Relaxed surfaces of BeNi3Si4 (R-3m)

Miller indices refer to the conventional cell with roughly a = 3.8 Å, c = 22.9 Å. A slab's termination, or an adsorbate's site, needn't be the most stable one. Unless it was free, the lattice is the bulk crystal's, which may come from another functional.

A (0001) slab (2 Be, 6 Ni and 8 Si atoms), relaxed in r2SCAN with the first 6 atoms held:
16
Lattice="3.7665 0 0 -1.8832 3.2619 0 0 0 27.9286" pbc="T T F"
Si 0 0 11.562
Ni 0 2.175 12.397
Si 1.883 1.087 13.233
Si 0 2.175 14.696
Ni 1.883 1.087 15.505
Be 0 0 16.25
Si 0 0 7.021
Ni 0 2.175 7.803
Be 1.883 1.087 8.272
Ni 0 0 9.313
Si 0 2.175 10.08
Ni 0 2.175 16.987
Si 1.883 1.087 17.8
Si 0 2.175 19.294
Ni 1.883 1.087 20.077
Si 0 0 20.755

A (11-20) slab (6 Be, 18 Ni and 24 Si atoms), relaxed in r2SCAN:
48
Lattice="6.5238 0 0 2.1746 7.7058 0 0 0 23.3962" pbc="T T F"
Si 2.109 3.06 6.93
Si 6.59 4.645 6.93
Ni 2.177 0.71 7.049
Si 4.344 1.552 6.956
Ni 4.349 3.853 7.008
Si 4.354 6.154 6.956
Ni 6.522 6.996 7.049
Be 0 0 7.07
Be 3.262 0 8.842
Si 1.112 1.579 8.817
Si 5.449 3.029 8.801
Si 3.25 4.677 8.801
Si 7.587 6.127 8.817
Ni 5.458 0.735 8.93
Ni 3.24 6.971 8.93
Ni 1.087 3.853 8.975
Ni 4.349 3.853 10.711
Be 0 0 10.777
Ni 2.183 0.732 10.751
Si 4.36 1.57 10.754
Si 2.183 3.026 10.784
Si 6.515 4.68 10.784
Si 4.338 6.136 10.754
Ni 6.516 6.974 10.751
Be 3.262 0 12.619
Ni 5.445 0.732 12.645
Si 1.098 1.57 12.642
Si 5.445 3.026 12.612
Si 3.253 4.68 12.612
Si 7.6 6.136 12.642
Ni 3.254 6.974 12.645
Ni 1.087 3.853 12.685
Ni 4.349 3.853 14.421
Ni 2.196 0.735 14.467
Ni 6.502 6.971 14.467
Be 0 0 14.554
Si 4.374 1.579 14.579
Si 2.187 3.029 14.596
Si 6.511 4.677 14.596
Si 4.325 6.127 14.579
Be 3.262 0 16.326
Ni 5.439 0.71 16.348
Ni 3.26 6.996 16.348
Si 1.082 1.552 16.441
Ni 1.087 3.853 16.388
Si 7.616 6.154 16.441
Si 5.371 3.06 16.466
Si 3.328 4.645 16.466

A (10-11) slab (8 Be, 24 Ni and 32 Si atoms), relaxed in r2SCAN:
64
Lattice="7.533 0 0 -1.8832 7.7821 0 0 0 26.8996" pbc="T T F"
Be 0 0.077 7.273
Si 1.868 3.085 7.681
Si 5.665 3.079 7.678
Ni 1.846 0.842 8.071
Ni 5.685 0.836 8.065
Si 3.783 6.388 8.237
Si -0.017 6.393 8.251
Ni -0.007 4.142 8.613
Ni 3.773 4.139 8.582
Si -0.004 1.873 8.91
Si 3.767 1.856 8.878
Ni 1.883 7.365 9.22
Ni 5.65 7.362 9.375
Si 1.887 5.091 9.484
Si 5.645 5.091 9.515
Be 1.902 0.428 10.234
Be 5.63 0.437 10.227
Si 3.766 3.615 10.827
Si 0.001 3.632 10.856
Ni 0 1.357 11.218
Ni 3.766 1.355 11.214
Si 1.884 6.849 11.455
Si 5.65 6.839 11.557
Ni 1.89 4.588 11.826
Ni 5.643 4.573 11.84
Si 1.882 2.315 12.147
Si 5.65 2.313 12.156
Ni 1.893 0.033 12.484
Ni 5.64 0.039 12.473
Si 0.003 5.544 12.8
Si 3.762 5.552 12.794
Be -0.001 0.906 13.448
Be 3.768 0.917 13.451
Si 1.88 4.061 14.1
Si 5.654 4.053 14.106
Ni 1.874 1.79 14.415
Ni 5.659 1.784 14.427
Si 3.767 7.292 14.743
Si 0.001 7.29 14.753
Ni -0.007 5.017 15.073
Ni 3.774 5.032 15.06
Si 3.766 2.767 15.342
Si -0.001 2.757 15.445
Ni 0.001 0.468 15.685
Ni 3.767 0.466 15.682
Si 1.883 5.973 16.044
Si 5.651 5.99 16.073
Be 1.864 1.395 16.666
Be 5.67 1.386 16.672
Si -0.004 4.514 17.416
Si 3.771 4.514 17.384
Ni 3.767 2.243 17.524
Ni 0 2.24 17.68
Si 1.887 7.733 17.989
Si 5.649 7.749 18.021
Ni 1.89 5.463 18.287
Ni 5.643 5.467 18.318
Si 1.9 3.212 18.649
Si 5.633 3.217 18.663
Ni 1.921 0.981 18.828
Ni 5.614 0.987 18.834
Si 0.015 6.52 19.218
Si 3.751 6.526 19.222
Be 3.766 1.746 19.627

A (1 0 -1 10) slab (6 Be, 18 Ni and 24 Si atoms), relaxed in r2SCAN:
48
Lattice="3.7665 0 0 0 13.3267 0 0 0 23.5164" pbc="T T F"
Ni 1.883 1.356 7.048
Si 0 2.795 6.974
Si 0 5.316 6.988
Ni 1.883 6.684 7.049
Be 0 8.038 7.032
Si 0 10.684 6.97
Si 0 13.175 7.048
Ni 1.883 9.335 7.153
Si 1.883 5.351 8.833
Be 1.883 10.716 8.812
Si 1.883 13.312 8.834
Si 1.883 2.642 8.908
Si 1.883 8.005 8.903
Ni 0 4.01 8.996
Ni 0 9.375 8.975
Ni 0 11.963 9.04
Ni 1.883 1.297 10.809
Si 0 2.665 10.807
Ni 1.883 6.665 10.787
Si 0 8.024 10.784
Ni 1.883 12.031 10.787
Si 0 5.306 10.862
Si 0 10.659 10.871
Be 0 13.324 10.86
Si 1.883 5.329 12.645
Ni 0 1.364 12.707
Be 1.883 2.664 12.657
Ni 0 3.957 12.729
Si 1.883 7.964 12.733
Ni 0 9.323 12.73
Si 1.883 10.682 12.654
Si 1.883 13.322 12.709
Ni 1.883 4.025 14.477
Ni 1.883 6.613 14.542
Ni 1.883 11.978 14.521
Si 0 0.019 14.609
Si 0 7.983 14.613
Si 0 2.676 14.683
Be 0 5.272 14.704
Si 0 10.637 14.683
Ni 0 6.653 16.363
Ni 0 1.305 16.469
Si 1.883 2.813 16.469
Si 1.883 5.304 16.546
Be 1.883 7.95 16.484
Ni 0 9.304 16.468
Si 1.883 10.672 16.529
Si 1.883 13.193 16.542

A (10-14) slab (4 Be, 12 Ni and 16 Si atoms), relaxed in r2SCAN:
32
Lattice="3.7665 0 0 0 8.8484 0 0 0 24.7615" pbc="T T F"
Si 0 3.35 7.162
Ni 1.883 4.48 7.652
Si 1.883 8.811 7.663
Ni 0 1.228 8.138
Be 0 5.615 8.144
Si 1.883 2.448 8.617
Ni 1.883 6.8 8.72
Si 0 8.044 9.198
Si 1.883 4.831 9.858
Si 0 1.558 10.399
Ni 0 6.088 10.425
Be 1.883 7.255 10.927
Ni 1.883 2.816 10.966
Si 0 4.071 11.5
Ni 0 8.415 11.553
Si 1.883 0.817 12.064
Si 0 6.428 12.698
Ni 1.883 7.678 13.208
Si 1.883 3.174 13.262
Ni 0 4.429 13.796
Be 0 8.839 13.835
Ni 1.883 1.157 14.337
Si 1.883 5.687 14.362
Si 0 2.414 14.904
Si 1.883 8.05 15.563
Ni 0 0.445 16.041
Si 0 4.797 16.144
Be 1.883 1.63 16.617
Ni 1.883 6.017 16.623
Ni 0 2.765 17.109
Si 0 7.282 17.098
Si 1.883 3.895 17.599

A (10-17) slab (5 Be, 15 Ni and 20 Si atoms), relaxed in r2SCAN with the first 14 atoms held:
40
Lattice="3.7665 0 0 -1.8832 10.8309 0 0 0 25.0645" pbc="T T F"
Be 1.883 1.662 10.658
Ni 0 2.957 10.907
Si 1.883 4.296 11.112
Si 1.883 6.865 11.631
Ni 0 8.224 11.818
Si 1.883 9.582 12.004
Si 0 1.32 12.523
Ni 1.883 2.66 12.729
Be 0 3.954 12.978
Ni 1.883 5.249 13.228
Si 0 6.588 13.433
Si 0 9.157 13.952
Ni 1.883 10.516 14.139
Si 1.883 1.043 14.325
Si 1.883 2.359 7.106
Ni 0 3.735 7.253
Si 1.884 5.105 7.368
Si 1.883 7.556 7.812
Ni 0 8.867 8.118
Be 1.883 10.147 8.346
Ni 1.883 0.619 8.593
Si 0 1.989 8.723
Si 0.001 4.618 9.291
Ni 1.884 5.941 9.577
Si 0.001 7.268 9.657
Si 0 9.849 10.176
Ni 0 0.396 10.411
Si 1.883 3.614 14.907
Ni 0 4.962 14.975
Be 1.883 6.161 15.396
Ni 0 7.485 15.495
Si 1.883 8.825 15.734
Si 0 0.671 16.313
Ni 1.883 1.987 16.473
Si 0 3.419 16.749
Si 0.001 5.857 17.248
Ni 1.884 7.208 17.268
Be 0.001 8.456 17.633
Ni 1.884 9.742 17.76
Si 1.884 0.143 17.927
